Relaxed point defects in Ba5Bi5O13 (C2)

Each is one defect in a periodic cell, named by the atoms that it adds and removes. Nearby atoms may have rearranged, and its site needn't be the most stable one. Unless it was free, the lattice is the bulk crystal's, which may come from another functional.

One interstitial N atom (Ba30Bi30NO78, charge -1), loosely relaxed in r2SCAN:
139
Lattice="-5.5863 8.9523 0.0346 -5.5863 -8.9523 0.0346 -4.9305 0 25.2666" pbc="T T T"
Bi -5.633 3.253 0.041
Bi -5.614 -8.629 0.058
O -9.74 1.738 0.905
Ba -7.393 -5.543 1.244
O -4.724 -4.393 1.156
O -10.381 -1.269 1.246
O -4.878 1.524 1.216
O -4.333 4.861 1.161
O -4.09 -1.264 1.256
Ba -7.445 0.236 1.289
Ba -7.317 6.273 1.261
O -1.47 0.697 1.532
O -7.28 -2.597 1.64
O -7.349 3.374 1.708
Bi -9.311 3.015 2.541
Bi -3.69 0.251 2.59
Bi -9.258 -2.888 2.743
O -8.937 1.013 3.546
O -8.737 -4.907 3.584
Ba -5.377 -2.825 3.583
Ba -5.576 3.021 3.73
O -2.776 -1.596 3.77
O -5.535 -0.025 3.774
Ba -11.36 -0.19 3.907
O -5.852 -5.544 4.005
O -5.661 5.882 3.972
Bi -7.617 -0.159 5.128
Bi -7.666 5.749 5.131
Bi -7.501 -5.512 5.317
O -7.207 1.909 5.538
O -7.17 -3.186 5.637
O -6.985 -7.755 5.779
Ba -9.732 2.589 5.979
Ba -3.837 -0.141 6.113
O -3.924 -2.903 6.332
O -9.553 -0.242 6.324
O -6.765 7.318 6.349
Ba -9.911 -2.987 6.517
O -4.397 2.612 6.582
O -6.443 -0.54 7.031
O -6.612 4.596 6.959
O -6.089 -5.266 7.516
Bi -6.132 -2.875 7.474
Bi -6.317 2.499 7.456
Bi -11.72 0.015 7.586
O -2.502 -0.134 8.544
O -9.037 2.337 8.526
O -8.039 -2.995 8.633
Ba -7.96 5.966 8.751
Ba -8.525 -6.381 8.879
Ba -8.273 -0.271 9.002
O -10.872 -1.525 9.061
O -5.242 1.559 9.421
Bi -10.748 3.07 9.381
O -4.527 -4.024 9.894
Bi -9.936 -3.352 10.077
Bi -4.443 -0.37 10.123
O -3.207 0.871 11.31
N -9.033 1.432 11.33
O -8.953 -5.024 11.366
O -8.995 -2.044 11.403
O -6.119 5.479 11.375
O -8.917 7.039 11.531
Ba -12.044 -0.74 11.609
O -10.301 1.393 11.608
Ba -6.28 -3.204 11.709
O -6.059 -0.386 11.657
O -8.487 2.495 11.699
Ba -5.751 2.474 11.793
Bi -8.135 5.326 12.617
Bi -7.881 -6.409 12.714
Bi -8.037 -0.527 12.998
Ba -9.982 -3.592 13.817
Ba -4.103 -0.601 13.83
O -10.045 5.139 13.848
O -9.583 -6.726 13.921
O -7.364 6.814 13.946
O -12.258 0.866 13.983
O -7.471 -4.713 14.067
O -6.748 -1.842 14.105
O -6.722 3.931 14.113
O -7.588 1.132 14.274
Ba -9.886 2.438 14.294
O -9.78 -0.954 14.374
Bi -6.143 -3.428 15.408
Bi -11.735 -0.512 15.437
Bi -6.169 2.467 15.45
O -4.796 -1.873 16.217
Ba -8.082 5.592 16.431
Ba -8.169 -6.198 16.519
O -10.566 -4.931 16.547
O -10.725 1.071 16.512
Ba -8.181 -0.286 16.662
O -13.71 0.033 16.678
O -7.891 2.845 16.706
O -7.846 -3.004 16.809
Bi -4.438 -0.189 17.639
Bi -10.1 -3.074 17.703
Bi -10.091 2.877 17.941
O -9.708 4.923 18.605
O -9.54 -7.163 18.759
O -12.067 -3.197 18.792
O -9.702 -1.07 18.784
O -12.026 2.841 18.979
Ba -6.328 2.949 19.024
Ba -6.503 -3.038 19.14
O -6.667 -0.168 19.085
Ba -12.089 -0.057 19.096
O -9.131 -4.164 19.282
O -9.039 7.74 19.278
O -8.963 1.981 19.561
Bi -8.474 -5.951 20.316
Bi -8.463 5.909 20.276
Bi -8.483 0.023 20.37
Ba -4.847 0.076 21.424
O -10.342 -5.768 21.491
O -7.349 -4.404 21.512
Ba -10.498 -2.908 21.529
O -12.839 -1.663 21.513
O -10.545 0.369 21.618
O -10.228 6.183 21.554
Ba -10.568 3.193 21.721
O -7.221 1.105 21.887
Bi -6.82 -2.612 22.721
Bi -12.445 0.271 22.688
Bi -6.822 3.118 22.734
O -8.821 -2.75 23.633
O -14.675 0.078 23.841
O -8.771 3.065 23.837
O -11.84 2.035 23.913
Ba -8.71 -5.597 24.029
O -11.753 -4.027 23.994
Ba -8.791 0.259 24.132
O -11.515 5.075 24.126
O -11.664 -0.922 24.183
Ba -8.656 6.278 24.153
O -11.306 -6.84 24.282
O -6.323 -0.958 24.313
Bi -10.535 -2.701 25.266

One interstitial N atom (Ba30Bi30NO78, charge +1), loosely relaxed in r2SCAN:
139
Lattice="-5.5863 8.9523 0.0346 -5.5863 -8.9523 0.0346 -4.9305 0 25.2666" pbc="T T T"
Bi -5.552 3.482 0.036
O -4.473 -3.966 0.946
O -4.511 -0.824 0.901
O -4.3 5.027 0.979
Ba -1.929 -2.45 1.075
Ba -7.494 -5.455 1.173
O -9.844 -0.962 1.239
Ba -7.377 0.476 1.226
O -9.655 2.023 1.227
O -4.419 2.076 1.201
O -7.095 -2.497 1.432
O -1.744 0.382 1.587
O -7.001 3.634 1.573
Bi -3.757 0.312 2.5
Bi -9.4 -2.601 2.574
Bi -9.317 3.479 2.64
O -5.766 -5.676 3.35
O -3.439 -1.748 3.426
O -5.772 6.543 3.375
Ba -11.083 0.427 3.583
O -5.841 0.312 3.697
Ba -5.817 -2.933 3.8
Ba -5.67 3.05 3.857
O -8.731 -4.591 4.011
O -8.651 1.977 4.102
Bi -7.696 6.272 4.798
Bi -7.716 0.067 5.02
Bi -7.57 -6.092 5.087
O -1.643 -0.758 5.564
O -6.679 -1.654 6.004
O -6.04 4.649 6.011
Ba -4.291 -0.152 6.053
O -6.632 -4.495 6.18
O -3.735 -3.112 6.201
O -6.725 1.499 6.232
Ba -9.057 -3.104 6.32
O -3.613 2.642 6.461
O -9.318 -0.186 6.648
Ba -9.348 2.87 6.601
O -6.104 -7.278 6.744
N -6.463 4.725 7.201
Bi -11.599 -0.309 7.428
Bi -5.774 -3.097 7.608
O -5.908 5.699 7.873
Bi -5.749 2.316 8.119
O -5.313 0.148 8.443
Ba -7.579 -6.145 8.711
O -7.678 -3.22 8.667
O -4.962 -4.798 8.793
Ba -7.919 -0.448 9.003
O -1.847 0.025 9.01
O -7.648 2.391 9.114
Ba -8.217 5.472 9.416
O -4.515 2.307 10.064
Bi -9.885 -3.689 10.247
Bi -10.02 2.345 10.209
Bi -4.206 0.114 10.31
O -9.58 -1.665 10.651
O -6.265 -6.305 11.309
O -6.059 -0.175 11.347
O -6.175 5.376 11.256
O -3.613 -2.059 11.446
O -9.133 3.805 11.377
Ba -11.797 -0.632 11.617
Ba -6.084 -3.569 11.657
O -9.308 0.976 11.776
Ba -6.634 2.482 11.824
O -8.716 -4.38 11.888
Bi -8.175 -6.493 12.706
Bi -8.257 -0.674 12.739
Bi -8.217 5.465 12.893
Ba -4.608 -0.639 13.925
O -12.43 0.876 13.895
Ba -10.078 2.321 13.944
O -6.884 -2.185 14.042
O -9.983 -1.021 14.023
O -4.457 2.203 13.976
O -7.537 0.896 14.096
O -10.036 5.098 14.07
O -7.376 -5.246 14.181
Ba -9.906 -3.728 14.155
O -6.861 3.992 14.249
O -7.801 7.106 14.221
Bi -6.26 -3.58 15.422
Bi -11.956 -0.531 15.369
Bi -6.282 2.404 15.428
O -5.148 -2.006 16.512
Ba -8.323 -0.383 16.478
O -10.706 1.014 16.503
Ba -8.258 -6.323 16.588
O -8.194 -3.163 16.65
Ba -8.297 5.641 16.571
O -10.681 -5.107 16.714
O -13.667 -0.053 16.733
O -8.148 2.856 16.731
Bi -4.624 -0.132 17.694
Bi -10.143 2.799 17.709
Bi -10.181 -3.174 17.771
O -6.617 -0.237 18.818
O -9.695 -1.26 18.922
O -9.702 -7.278 19.002
O -12.24 -3.219 18.975
Ba -6.482 -3.076 18.988
Ba -12.097 -0.072 19.01
O -12.284 2.77 18.963
Ba -6.513 2.878 19.003
O -9.656 4.7 18.965
O -9.194 7.687 19.235
O -9.208 1.718 19.294
O -9.164 -4.177 19.358
Bi -8.436 -5.947 20.329
Bi -8.453 -0.008 20.309
Bi -8.449 5.995 20.298
Ba -4.81 0.204 21.411
O -7.229 1.544 21.45
O -7.171 -4.513 21.515
Ba -10.46 -2.725 21.502
O -12.854 -1.33 21.473
Ba -10.393 3.173 21.462
O -10.212 0.318 21.708
O -10.367 6.34 21.67
O -10.339 -5.568 21.768
Bi -6.714 3.373 22.622
Bi -6.689 -2.644 22.656
Bi -12.296 0.398 22.704
O -14.401 0.457 23.649
O -8.968 -2.379 23.751
O -8.996 3.52 23.785
O -11.682 -3.81 24.001
O -5.967 -1.018 24.036
Ba -8.545 0.527 24.024
Ba -8.555 -5.51 24.084
Ba -14.166 -2.445 24.072
O -11.735 -0.921 24.239
O -11.608 2.04 24.246
O -6.179 2.138 24.185
O -11.706 5.009 24.257
Bi -10.433 -8.463 25.213
Bi -10.52 -2.492 25.206

One interstitial N atom (Ba30Bi30NO78, charge -2, atomic moments summing to 0.7 μB), loosely relaxed in r2SCAN:
139
Lattice="-5.5863 8.9523 0.0346 -5.5863 -8.9523 0.0346 -4.9305 0 25.2666" pbc="T T T"
Bi -5.727 -2.611 0.098
Bi -5.701 3.278 0.106
O -10.087 -1.04 1.062
O -4.325 -1.002 1.138
O -10.14 1.941 1.072
O -4.503 -4.097 1.191
Ba -2.014 -2.633 1.192
Ba -7.628 0.352 1.232
O -4.455 4.986 1.214
Ba -7.581 -5.537 1.275
O -4.391 1.983 1.39
O -1.597 0.296 1.483
O -7.352 3.138 1.635
O -7.353 -2.665 1.744
Bi -9.453 3.202 2.641
Bi -9.41 -2.623 2.68
Bi -3.806 0.274 2.668
O -5.924 -5.817 3.558
O -5.79 0.226 3.562
O -5.968 6.082 3.619
O -8.998 1.264 3.667
Ba -5.619 3.205 3.733
Ba -5.726 -2.864 3.857
O -3.269 -1.681 3.87
Ba -11.361 0.134 3.879
O -8.84 -4.325 3.95
Bi -7.683 -5.974 5.025
Bi -7.667 0.083 5.06
Bi -7.646 5.867 5.105
O -6.93 1.929 5.923
O -6.801 7.607 6.047
O -6.715 -4.368 6.071
O -6.488 -1.542 6.132
O -6.473 -7.368 6.269
Ba -9.577 -3.049 6.314
Ba -4.023 -0.188 6.259
Ba -9.716 2.94 6.368
O -9.397 -0.164 6.528
O -3.877 2.777 6.462
O -3.85 -3.104 6.647
O -6.325 4.749 6.709
Bi -5.931 -3.095 7.647
Bi -5.93 2.787 7.62
Bi -11.574 -0.162 7.674
O -5.562 0.522 8.425
O -8.094 -3.159 8.516
O -2.443 -0.129 8.501
O -5.43 -5.08 8.557
O -7.957 2.904 8.624
Ba -7.818 -6.201 8.728
Ba -7.983 -0.366 8.877
Ba -7.841 5.67 8.923
O -10.997 -1.861 9.065
Bi -4.255 -0.384 9.91
Bi -9.81 2.512 9.919
Bi -9.752 -3.448 10.048
O -3.755 1.473 10.727
O -9.279 4.119 11.11
O -8.928 -1.844 11.166
O -8.514 1.189 11.263
O -11.614 2.139 11.327
O -8.301 -4.645 11.353
O -5.93 -0.493 11.506
O -8.509 7.011 11.525
Ba -5.946 -3.413 11.634
Ba -11.615 -0.702 11.635
Ba -6.099 2.466 11.562
O -5.836 5.338 11.649
Bi -7.893 -6.48 12.437
Bi -7.876 -0.405 12.592
Bi -7.812 5.414 12.796
Ba -9.959 2.456 13.572
Ba -9.547 -3.476 13.733
Ba -4.01 -0.587 13.829
O -6.878 -5.025 13.917
O -9.954 -0.723 13.88
O -7.277 1.607 13.932
O -4.296 2.489 13.942
O -6.901 -2.086 13.975
O -12.58 0.849 14.033
O -7.263 7.049 14.036
O -9.815 5.478 14.133
O -6.245 4.544 14.918
Bi -6.045 -3.405 15.315
Bi -11.559 -0.456 15.311
Bi -6.01 2.553 15.353
O -10.456 1.353 15.912
Ba -7.952 -6.391 16.002
Ba -8.051 -0.345 16.275
O -5.342 -1.401 16.366
Ba -8.028 5.829 16.519
O -8.2 -3.116 16.563
O -13.768 -0.085 16.71
O -7.844 2.849 16.851
Bi -9.851 2.801 17.561
Bi -4.455 0.058 17.735
Bi -10.021 -3.143 17.846
O -9.841 -5.436 18.101
O -9.77 -0.868 18.292
O -12.274 2.34 18.395
O -9.628 4.838 18.453
Ba -6.325 -2.805 18.824
O -6.764 -0.058 18.93
O -12.29 -2.997 19.018
O -9.452 7.499 19.139
Ba -12.379 -0.282 19.199
Ba -6.594 2.701 19.198
N -12.329 3.279 19.263
O -9.259 1.899 19.452
O -8.982 -3.305 19.72
O -9.044 -7.677 19.863
Bi -8.841 -5.544 20.092
Bi -8.695 -0.078 20.104
Bi -8.607 5.769 20.233
O -10.526 -5.495 21.337
O -10.598 5.921 21.363
Ba -4.953 -0.108 21.462
O -10.757 0.071 21.479
O -13.421 -1.562 21.589
O -7.452 1.227 21.684
Ba -10.655 3.047 21.683
O -7.591 -4.93 21.83
Ba -10.868 -2.73 21.756
Bi -7.034 -2.875 22.618
Bi -6.968 3.159 22.725
Bi -12.592 0.306 22.754
O -8.991 -2.526 23.649
O -8.883 3.388 23.672
O -14.75 0.617 23.797
Ba -8.976 -5.521 24.103
O -11.627 -4.209 24.139
O -12.159 -1.187 24.115
O -6.023 -1.14 24.056
Ba -8.71 0.332 24.095
O -11.38 1.587 24.142
Ba -8.894 6.291 24.092
O -11.916 4.897 24.2
O -6.284 1.911 24.317
Bi -10.637 -8.598 25.272

One interstitial N atom (Ba30Bi30NO78, atomic moments summing to 0.9 μB), loosely relaxed in r2SCAN:
139
Lattice="-5.5863 8.9523 0.0346 -5.5863 -8.9523 0.0346 -4.9305 0 25.2666" pbc="T T T"
O -4.481 -0.836 0.909
O -4.478 -3.961 0.956
Ba -1.927 -2.465 1.07
O -4.221 5.052 1.065
Ba -7.484 -5.449 1.183
Ba -7.38 0.503 1.225
O -9.706 2.031 1.249
O -9.828 -0.931 1.27
O -4.407 2.03 1.26
O -7.072 -2.463 1.466
O -1.721 0.376 1.577
O -7.128 3.595 1.644
Bi -3.732 0.317 2.508
Bi -9.361 -2.556 2.611
Bi -9.295 3.483 2.649
O -5.804 -5.697 3.405
O -3.416 -1.788 3.434
O -5.773 6.525 3.375
Ba -11.072 0.429 3.593
O -5.819 0.32 3.708
Ba -5.787 -2.946 3.809
Ba -5.639 3.078 3.804
O -8.706 -4.573 4.049
O -8.647 1.963 4.105
Bi -7.664 6.256 4.803
Bi -7.684 0.068 5.021
Bi -7.549 -6.087 5.083
O -1.619 -0.769 5.572
O -6.647 -1.664 6.01
Ba -4.258 -0.143 6.045
O -6.015 4.615 6.003
O -6.6 -4.509 6.208
O -3.699 -3.12 6.244
O -6.707 1.493 6.25
Ba -9.033 -3.116 6.333
O -3.594 2.649 6.509
Ba -9.336 2.872 6.593
O -6.077 -7.293 6.748
O -9.304 -0.216 6.656
N -6.445 4.7 7.195
Bi -11.578 -0.323 7.435
Bi -5.743 -3.09 7.613
O -5.89 5.684 7.859
Bi -5.717 2.322 8.112
O -5.278 0.15 8.443
Ba -7.555 -6.149 8.706
O -7.648 -3.212 8.685
O -4.939 -4.804 8.793
Ba -7.893 -0.441 8.988
O -1.849 0.018 9.011
O -7.628 2.395 9.112
Ba -8.199 5.466 9.399
O -4.498 2.313 10.071
Bi -9.87 -3.687 10.232
Bi -10.003 2.343 10.204
Bi -4.185 0.119 10.315
O -9.587 -1.653 10.616
O -6.158 5.369 11.247
O -6.248 -6.307 11.303
O -6.05 -0.174 11.336
O -3.615 -2.065 11.422
O -9.114 3.802 11.371
Ba -6.077 -3.573 11.632
Ba -11.793 -0.635 11.613
O -9.309 0.978 11.78
Ba -6.628 2.479 11.821
O -8.705 -4.365 11.882
Bi -8.177 -6.492 12.704
Bi -8.261 -0.684 12.726
Bi -8.223 5.471 12.886
Ba -4.627 -0.628 13.925
O -12.433 0.875 13.885
O -4.46 2.209 13.945
Ba -10.083 2.32 13.94
O -6.887 -2.195 14.015
O -9.986 -1.038 13.999
O -10.04 5.09 14.05
Ba -9.918 -3.735 14.143
O -7.547 0.878 14.094
O -7.384 -5.25 14.187
O -6.884 3.983 14.234
O -7.832 7.113 14.224
Bi -6.274 -3.573 15.415
Bi -11.972 -0.528 15.373
Bi -6.31 2.407 15.435
O -5.164 -1.98 16.477
Ba -8.339 -0.383 16.477
O -10.705 0.994 16.501
Ba -8.288 -6.308 16.602
O -8.203 -3.162 16.63
Ba -8.322 5.64 16.571
O -10.71 -5.097 16.696
O -13.655 -0.039 16.736
O -8.137 2.846 16.735
Bi -4.647 -0.125 17.703
Bi -10.189 2.813 17.71
Bi -10.223 -3.161 17.76
O -6.623 -0.235 18.792
O -12.258 -3.216 18.941
O -9.715 -1.277 18.942
O -12.278 2.775 18.904
O -9.708 4.72 18.928
O -9.732 -7.273 19.008
Ba -6.531 -3.072 18.986
Ba -12.114 -0.064 19.028
Ba -6.531 2.894 19.014
O -9.205 7.704 19.245
O -9.215 -4.202 19.318
O -9.251 1.748 19.305
Bi -8.466 -5.94 20.342
Bi -8.489 0.022 20.314
Bi -8.483 5.996 20.303
O -7.218 -4.444 21.437
Ba -4.833 0.214 21.434
Ba -10.472 -2.741 21.505
O -12.857 -1.408 21.492
O -7.24 1.559 21.458
Ba -10.438 3.205 21.498
O -10.213 0.303 21.713
O -10.363 6.325 21.684
O -10.287 -5.595 21.758
Bi -6.731 -2.595 22.633
Bi -6.737 3.382 22.637
Bi -12.322 0.396 22.708
O -8.986 -2.365 23.742
O -14.396 0.435 23.652
O -8.872 3.482 23.692
O -11.673 -3.821 24.038
O -5.986 -0.996 24.026
Ba -8.555 0.548 24.035
Ba -8.573 -5.499 24.098
Ba -14.16 -2.453 24.1
O -11.749 -0.93 24.248
O -11.633 1.986 24.181
O -6.144 2.146 24.181
O -11.802 5.027 24.178
Bi -10.443 -8.461 25.225
Bi -10.518 -2.477 25.219
Bi -10.489 3.482 25.296

One interstitial Mg atom (Ba30Bi30MgO78, charge +2), loosely relaxed in r2SCAN:
139
Lattice="-5.5863 8.9523 0.0346 -5.5863 -8.9523 0.0346 -4.9305 0 25.2666" pbc="T T T"
Bi -5.536 -8.498 0.039
Bi -5.529 -2.539 0.054
O -4.385 5.037 0.932
O -4.285 -0.978 1.005
O -4.452 1.988 1.048
O -4.359 -3.945 1.149
O -9.927 2.018 1.078
Ba -1.873 -2.505 1.162
O -9.97 -0.958 1.165
Ba -7.502 0.463 1.232
Ba -7.512 -5.504 1.282
O -7.033 -2.473 1.535
O -1.484 0.519 1.47
O -7.084 3.491 1.46
Bi -9.425 -2.711 2.606
Bi -3.849 0.336 2.579
Bi -9.412 3.323 2.634
O -5.786 0.353 3.49
O -5.739 6.401 3.513
O -5.73 -5.538 3.569
O -3.467 4.393 3.695
Ba -11.307 0.185 3.85
Ba -5.744 -2.797 3.947
O -3.341 -1.348 3.881
O -8.814 1.534 3.903
Ba -5.834 3.096 3.857
Bi -7.776 5.93 4.902
Bi -7.845 -5.96 5.116
Bi -7.736 -0.072 5.059
O -6.538 -7.518 6.046
O -7.219 -4.145 6.053
O -6.771 1.508 6.076
O -6.846 7.469 6.063
O -3.903 -3.272 6.165
O -6.588 4.527 6.192
Ba -9.862 -3.034 6.315
Ba -4.172 -0.132 6.31
Ba -9.748 2.825 6.272
O -9.462 -0.198 6.378
O -3.933 2.701 6.434
O -6.536 -1.382 6.583
Bi -11.676 -0.148 7.589
Bi -6.089 2.811 7.624
Bi -6.154 -3.319 7.725
O -8.184 2.659 8.437
O -6.065 -5.546 8.476
O -2.477 -0.231 8.467
Ba -7.897 5.855 8.523
O -10.996 -2.121 8.655
Ba -7.857 -0.198 8.726
O -5.408 1.073 8.95
Ba -8.431 -6.57 9.148
O -7.755 -2.896 9.076
Bi -10.475 2.32 9.904
Bi -10.02 -3.605 10.011
Bi -4.402 -0.702 10.036
Mg -7.91 3.191 10.293
O -6.405 4.342 10.401
O -9.613 4.102 10.587
O -8.488 6.843 11.034
O -3.446 0.7 11.233
O -8.321 1.55 11.335
O -8.976 -5.188 11.591
Ba -6.407 -3.654 11.57
O -10.004 -2.272 11.566
O -5.961 -0.805 11.553
Ba -11.998 -0.57 11.644
O -11.735 2.332 11.603
Ba -5.629 2.177 11.905
Bi -8.036 -0.421 12.576
Bi -8.109 5.43 12.607
Bi -7.966 -6.605 13.017
O -10.021 5.385 13.684
Ba -4.454 -0.726 13.841
Ba -9.65 2.463 13.76
O -7.452 7.094 13.768
O -7.504 -4.755 13.919
Ba -9.831 -3.472 13.897
O -9.859 -0.293 13.992
O -7.085 0.881 13.964
O -6.582 3.985 14.006
O -7.07 -2.029 14.107
O -4.229 2.123 14.363
O -12.004 1.702 14.869
Bi -6.19 -3.525 15.272
Bi -6.169 2.537 15.42
Bi -11.604 -0.251 15.472
O -5.057 -1.867 16.337
Ba -7.919 -0.43 16.283
O -8.384 3.016 16.274
Ba -8.135 5.751 16.482
Ba -8.22 -6.169 16.687
O -7.986 -3.22 16.725
O -10.738 -4.957 16.764
O -13.529 -0.171 16.862
O -10.331 0.485 17.059
Bi -4.39 -0.143 17.669
Bi -10.039 2.734 17.655
Bi -10.025 -3.053 17.75
O -9.586 4.754 18.682
O -12.16 -3.122 18.925
O -6.545 -0.227 18.914
O -9.533 -7.305 19.037
Ba -6.428 -3.062 18.982
Ba -11.962 -0.161 19.124
O -12.174 2.738 19.108
Ba -6.229 2.995 19.058
O -9.198 -4.384 19.223
O -9.424 -1.566 19.288
O -8.886 1.94 19.285
O -9.134 7.672 19.31
Bi -8.271 0.106 20.234
Bi -8.366 5.921 20.217
Bi -8.327 -5.975 20.361
O -7.203 -4.332 21.435
Ba -4.691 0.162 21.441
Ba -10.311 -2.793 21.509
Ba -10.388 3.208 21.453
O -12.795 -1.553 21.57
O -7.055 1.443 21.645
O -10.341 -5.549 21.737
O -10.338 0.421 21.715
O -10.29 6.305 21.743
Bi -6.629 -2.627 22.683
Bi -12.224 0.304 22.733
Bi -6.635 3.295 22.73
O -8.938 -2.455 23.828
O -8.987 3.512 23.763
O -14.534 0.544 23.855
Ba -8.566 -5.49 24.108
Ba -14.105 -2.517 24.082
O -5.996 -0.951 24.143
Ba -8.536 0.465 24.058
O -11.668 2.078 24.081
O -11.602 -3.941 24.212
O -11.617 -0.924 24.326
O -11.712 5.021 24.276
O -11.635 -6.868 24.38
Bi -10.498 3.432 25.249

One interstitial Mg atom (Ba30Bi30MgO78), loosely relaxed in r2SCAN:
139
Lattice="-5.5863 8.9523 0.0346 -5.5863 -8.9523 0.0346 -4.9305 0 25.2666" pbc="T T T"
O -4.351 -0.873 0.98
O -4.295 5.049 0.994
O -4.383 -3.856 1.127
O -4.347 2.104 1.109
Ba -7.423 -5.453 1.232
Ba -1.854 -2.435 1.187
Ba -7.445 0.553 1.183
O -9.83 2.148 1.177
O -9.917 -0.938 1.316
O -7.029 -2.43 1.51
O -6.995 3.575 1.512
O -1.625 0.417 1.609
Bi -9.295 -2.615 2.602
Bi -3.7 0.372 2.551
Bi -9.259 3.492 2.63
O -5.779 0.486 3.531
O -5.625 6.399 3.566
O -5.584 -5.5 3.663
O -3.319 -1.466 3.743
Ba -11.097 0.311 3.706
O -8.752 -4.551 3.798
Ba -5.574 3.235 3.758
Ba -5.666 -2.745 3.878
O -8.698 1.752 3.865
Bi -7.577 0.104 4.814
Bi -7.6 6.066 4.996
Bi -7.597 -5.916 5.094
O -6.904 7.932 5.79
O -6.803 1.788 6.002
O -7.021 -4.135 6.139
O -6.36 -1.182 6.235
Ba -3.971 -0.072 6.22
Ba -9.468 -2.819 6.307
O -9.356 -0.014 6.303
O -3.797 2.738 6.272
Ba -9.556 2.937 6.277
O -3.749 -3.125 6.357
O -6.265 5.039 6.473
O -6.366 -7.104 6.731
Bi -5.838 3.063 7.488
Bi -11.575 -0.138 7.561
Bi -6.053 -3.036 7.713
Ba -7.489 0.298 8.232
O -2.351 -0.264 8.498
O -7.837 3.026 8.498
O -7.972 -2.399 8.674
Ba -7.946 5.716 8.752
O -5.152 1.346 8.91
Ba -8.044 -6.571 8.951
O -5.677 -4.716 9.119
O -10.953 -1.929 9.233
Mg -9.189 -1.402 9.907
Bi -4.465 -0.597 10.022
Bi -10.101 2.405 9.98
Bi -10.264 -3.934 10.159
O -8.944 0.386 10.614
O -8.913 6.677 11.045
O -8.817 -5.262 11.089
O -3.415 0.618 11.331
O -9.265 -2.557 11.444
O -11.706 2.076 11.371
Ba -6.554 2.234 11.421
Ba -6.547 -3.588 11.456
Ba -12.128 -0.653 11.53
O -6.087 -0.653 11.462
O -9.087 3.423 11.46
O -6.219 4.966 11.522
Bi -8.351 5.37 12.714
Bi -8.307 -6.546 12.768
Bi -8.272 -0.572 12.779
O -4.791 -3.406 13.62
O -7.774 1.331 13.647
O -4.741 2.512 13.622
Ba -4.548 -0.629 13.691
O -10.285 -0.414 13.67
Ba -10.251 2.353 13.729
O -7.717 -4.637 13.781
Ba -10.228 -3.645 13.806
O -7.681 7.247 13.754
O -7.109 -1.621 14.552
O -12.68 1.257 14.62
O -7.09 4.286 14.588
Bi -6.401 -3.47 15.264
Bi -11.955 -0.547 15.334
Bi -6.39 2.473 15.277
Ba -8.239 -6.333 16.695
Ba -8.274 -0.348 16.718
Ba -8.264 5.62 16.676
O -10.679 -5.298 16.754
O -8.107 -3.43 16.835
O -5.106 -2.281 16.763
O -10.701 0.707 16.81
O -8.094 2.509 16.823
O -13.626 -0.524 16.873
Bi -10.13 -3.297 17.734
Bi -4.551 -0.292 17.655
Bi -10.133 2.677 17.698
O -6.571 -0.269 18.868
O -9.554 -7.459 19.02
O -12.214 -3.294 19.004
Ba -6.417 -3.163 19
O -9.554 -1.488 19.028
Ba -12.007 -0.194 19.043
O -12.205 2.691 18.997
Ba -6.437 2.766 18.984
O -9.556 4.465 19.053
O -9.25 1.572 19.305
O -9.265 7.573 19.325
O -9.252 -4.369 19.361
Bi -8.406 5.91 20.337
Bi -8.39 -6.041 20.366
Bi -8.391 -0.07 20.368
Ba -4.771 0.148 21.42
Ba -10.365 3.085 21.434
Ba -10.368 -2.819 21.491
O -7.21 1.542 21.474
O -7.167 -4.562 21.554
O -12.763 -1.492 21.567
O -10.157 0.208 21.756
O -10.295 6.276 21.789
O -10.249 -5.704 21.877
Bi -6.65 -2.668 22.679
Bi -12.261 0.328 22.7
Bi -6.67 3.348 22.655
O -14.308 0.354 23.675
O -8.988 3.578 23.721
O -8.945 -2.458 23.79
Ba -8.52 -5.468 24.109
Ba -14.109 -2.467 24.095
O -6.016 -1.051 24.094
Ba -8.532 0.498 24.059
O -11.601 -3.895 24.168
O -11.586 2.041 24.195
O -6.276 2.104 24.233
O -11.651 -0.906 24.303
O -11.723 5.023 24.328
Bi -10.453 -8.482 25.246
Bi -10.462 -2.475 25.273
Bi -10.444 3.484 25.253
